Relaxed point defects in AsO2 (Pnma)

Each is one defect in a periodic cell, named by the atoms that it adds and removes. Nearby atoms may have rearranged, and its site needn't be the most stable one. Unless it was free, the lattice is the bulk crystal's, which may come from another functional.

One interstitial H atom (As32HO64, charge +1), loosely relaxed in r2SCAN+rVV10:
97
Lattice="-8.4575 0 7.2507 8.4575 0 7.2507 0 10.483 7.2507" pbc="T T T"
O 1.339 0.121 2.341
O -2.16 1.338 3.241
O -0.698 0.011 4.856
O -0.718 2.59 4.923
O -0.708 5.273 4.91
As -1.97 1.29 5.056
As 2.206 1.267 5.897
O -4.937 0.011 5.967
O 3.5 0.007 5.997
O 3.455 2.572 5.974
As -0.622 3.937 5.989
O -2.141 3.96 6.826
O 0.763 3.932 6.877
O -6.336 1.518 7.485
O 2.052 6.518 7.649
O -0.854 1.309 7.716
O 2.069 1.297 7.71
O -0.878 6.549 7.681
O 7.691 1.01 7.773
As -7.746 1.266 8.445
O -3.522 2.683 8.545
O -3.572 5.249 8.528
O 4.909 5.234 8.544
As 0.547 6.548 8.5
As 0.559 1.319 8.562
O 4.867 2.67 8.593
As -2.263 4.032 8.645
O -3.577 7.926 8.563
As 6.155 3.935 8.73
As -2.268 9.176 8.689
As -6.54 3.985 9.43
As 1.934 3.954 9.44
O -7.776 2.65 9.475
O 0.667 7.933 9.55
As 2.158 8.915 9.464
As -3.47 1.337 9.57
As 4.802 1.295 9.626
O 0.671 2.67 9.622
O 0.671 5.244 9.612
As -3.693 6.582 9.622
As 4.847 6.576 9.613
H -5.706 0.881 10.068
O 3.415 6.678 10.428
O 3.394 1.239 10.477
O -4.928 1.354 10.495
O -2.08 1.367 10.534
O -5.103 6.541 10.47
O -2.191 6.555 10.475
O 6.346 6.601 10.465
O 5.037 4.124 11.218
O -6.405 3.874 11.264
O -3.505 3.852 11.265
O 2.131 3.976 11.262
O -3.445 9.121 11.28
O 2.199 9.093 11.284
O 5.066 9.216 11.339
As -4.903 3.901 12.131
As 3.648 3.994 12.093
O -0.84 5.232 12.128
As -4.845 9.148 12.147
O -0.682 0.022 12.23
O -0.723 7.806 12.159
O 7.76 7.832 12.188
As 3.669 9.129 12.205
O -0.651 2.55 12.315
As -2.042 6.572 12.295
As 6.484 6.558 12.299
As -1.938 1.292 12.402
As 2.323 1.341 12.928
O 3.656 2.566 13.048
As -6.238 6.548 13.067
As 2.237 6.543 13.127
O -4.981 5.251 13.192
O -4.959 7.815 13.23
As -0.592 9.166 13.2
As -0.632 3.98 13.283
O 3.478 5.238 13.267
O 3.559 7.789 13.263
As 7.869 9.145 13.292
O 0.784 4.109 14.108
O -7.633 9.112 14.135
O 6.349 9.139 14.118
O -2.101 9.225 14.063
O 0.808 9.182 14.063
O -2.125 3.882 14.153
O -0.85 6.638 14.915
O 2.079 6.572 14.943
As 0.558 6.585 15.77
O -3.47 7.889 15.752
O -3.528 10.438 15.841
O 4.951 10.48 15.764
As -2.194 9.139 15.877
As 1.947 9.191 16.742
O 0.626 5.228 16.834
O 0.679 7.907 16.859
O 0.668 10.467 16.889
O 2.097 9.161 18.562

One interstitial H atom (As32HO64, charge -1), loosely relaxed in r2SCAN+rVV10:
97
Lattice="-8.4575 0 7.2507 8.4575 0 7.2507 0 10.483 7.2507" pbc="T T T"
O 0.912 0.014 2.355
O -2.066 1.332 3.259
H 1.798 1.066 3.638
O 2.591 1.338 4.142
O -0.695 5.295 4.82
O -0.593 0.024 4.881
O -0.622 2.621 4.931
As -1.862 1.307 5.086
O -4.888 0.007 5.95
As 2.069 1.274 5.924
As -0.575 4.008 5.962
O 3.243 2.67 6.173
O -2.097 4.033 6.767
O 0.799 4.1 6.86
O -6.291 1.343 7.61
O -0.715 1.268 7.64
O -0.774 6.56 7.616
O 2.162 6.554 7.593
O 7.675 1.195 7.665
O 2.191 1.302 8.006
O -3.406 0.002 8.385
As -7.8 1.272 8.447
O -3.386 2.626 8.381
As 0.652 6.52 8.434
O -3.437 7.882 8.517
As 0.615 1.292 8.618
O 4.937 2.646 8.608
As -2.247 3.931 8.61
O -3.586 5.192 8.569
O 4.959 5.227 8.554
As 6.205 3.93 8.711
As -2.198 9.188 8.666
As 1.936 3.866 9.436
As -6.506 3.951 9.444
As -3.733 1.32 9.547
O -7.739 2.62 9.531
O 0.72 7.897 9.487
As 2.071 9.066 9.493
O 0.768 5.249 9.581
As -3.634 6.561 9.601
As 4.862 6.614 9.574
As 4.87 1.297 9.679
O 0.588 2.687 9.664
O -2.089 1.305 10.347
O 3.442 6.647 10.409
O -5.055 6.657 10.425
O -2.161 6.45 10.499
O 6.349 6.67 10.458
O 3.506 1.277 10.597
O 5.072 3.988 11.236
O -3.388 9.177 11.233
O -3.592 3.559 11.267
O 2.156 3.923 11.263
O -6.423 4.079 11.269
O 2.095 9.049 11.32
O 4.932 9.434 11.294
O -0.735 0.048 12.126
As -2.064 1.307 12.127
O -0.765 2.592 12.14
As 3.67 3.933 12.093
O -0.68 7.825 12.061
As -4.785 9.167 12.102
As -4.955 3.797 12.165
O -0.711 5.248 12.197
O 7.81 7.866 12.194
As 3.58 9.257 12.22
As -1.948 6.554 12.315
As 6.525 6.602 12.281
As 2.324 1.306 13.029
As -6.129 6.528 13.003
As 2.316 6.568 13.041
O -4.837 5.271 13.077
O 3.597 2.587 13.163
As -0.62 3.881 13.246
O 3.556 5.26 13.181
O -4.867 7.816 13.164
O 3.625 7.804 13.16
As -0.531 9.131 13.179
As 7.877 9.245 13.233
O 3.354 10.444 13.427
O -2.053 9.153 13.982
O 0.802 3.845 14.073
O -2.105 3.898 14.135
O 0.846 9.028 14.071
O 6.374 9.187 14.096
O -7.631 9.28 14.088
O -0.776 6.587 14.831
O 2.149 6.531 14.872
As 0.627 6.58 15.69
O -3.476 7.914 15.722
As -2.199 9.236 15.82
O 4.979 10.463 15.831
O 0.656 5.194 16.72
As 1.948 9.206 16.725
O 0.742 7.85 16.838
O 0.612 10.403 16.939
O 2.14 9.171 18.549

One interstitial H atom (As32HO64, atomic moments summing to 0.8 μB), loosely relaxed in r2SCAN+rVV10:
97
Lattice="-8.4575 0 7.2507 8.4575 0 7.2507 0 10.483 7.2507" pbc="T T T"
O 1.086 0.029 2.316
H 2.507 0.947 2.845
O -2.139 1.319 3.227
O -0.728 0.022 4.888
O -0.719 2.602 4.927
O -0.712 5.273 4.929
As -1.981 1.313 5.055
O 3.577 0.044 5.875
As 2.181 1.203 5.894
O 3.347 2.579 5.978
As -0.636 3.939 6.015
O -2.147 3.938 6.854
O 0.765 3.946 6.88
O -6.511 1.461 7.415
O -0.755 1.3 7.644
O 2.074 6.471 7.646
O 7.553 0.949 7.748
O 2.127 1.213 7.711
O -0.858 6.521 7.683
As -7.881 1.209 8.41
O 4.951 5.26 8.53
As 0.567 6.502 8.5
O -3.543 7.902 8.528
As 0.61 1.272 8.56
O -3.427 2.626 8.621
O 4.907 2.674 8.578
O -3.588 5.209 8.583
O -3.582 0.032 8.743
As -2.26 3.967 8.696
As -2.262 9.181 8.658
As 6.182 3.951 8.774
O -7.91 2.636 9.39
As -6.578 3.891 9.395
As 1.984 3.927 9.443
As 2.095 8.968 9.378
As 4.821 1.302 9.616
O 0.755 2.616 9.625
O 0.697 5.188 9.6
As -3.684 6.581 9.614
As 4.874 6.606 9.605
O 0.704 7.855 9.582
As -3.542 1.414 9.874
O -5.366 1.726 10.183
O 3.423 1.281 10.486
O -1.746 1.435 10.481
O -5.089 6.609 10.473
O -2.193 6.582 10.494
O 3.458 6.638 10.453
O 6.382 6.574 10.452
O -3.572 3.725 11.232
O -6.488 3.942 11.245
O 2.268 9.165 11.195
O 2.161 3.976 11.265
O 5.063 4.032 11.26
O -3.436 9.123 11.303
O 5.149 9.103 11.349
As -4.978 3.854 12.087
As 3.663 3.974 12.123
O -0.887 5.235 12.115
As 3.712 9.112 12.15
O -0.751 7.841 12.215
O 7.793 7.832 12.194
As -4.841 9.127 12.16
O -0.536 0.022 12.258
As -1.765 1.357 12.284
As -2.062 6.603 12.314
As 6.496 6.574 12.284
O -0.427 2.591 12.412
As 2.298 1.316 12.876
O 3.582 2.578 13.125
O -4.956 5.234 13.123
As -6.231 6.517 13.062
As 2.237 6.535 13.131
O 3.526 5.27 13.245
O -4.962 7.797 13.245
O -4.959 10.479 13.224
As -0.547 4.055 13.31
O 3.519 7.825 13.254
As 7.886 9.145 13.305
As -0.634 9.202 13.269
O 0.887 4.313 14.078
O 6.343 9.12 14.088
O 0.807 9.211 14.068
O -2.131 9.307 14.131
O -2.007 3.869 14.21
O -7.651 9.064 14.206
O -0.821 6.626 14.859
O 2.106 6.617 14.946
As 0.565 6.551 15.744
O -3.479 7.944 15.789
O 4.92 10.46 15.777
As -2.269 9.291 15.978
As 1.953 9.122 16.746
O 0.609 5.189 16.786
O 0.667 7.863 16.858
O 0.694 10.419 16.886
O 2.102 9.13 18.573
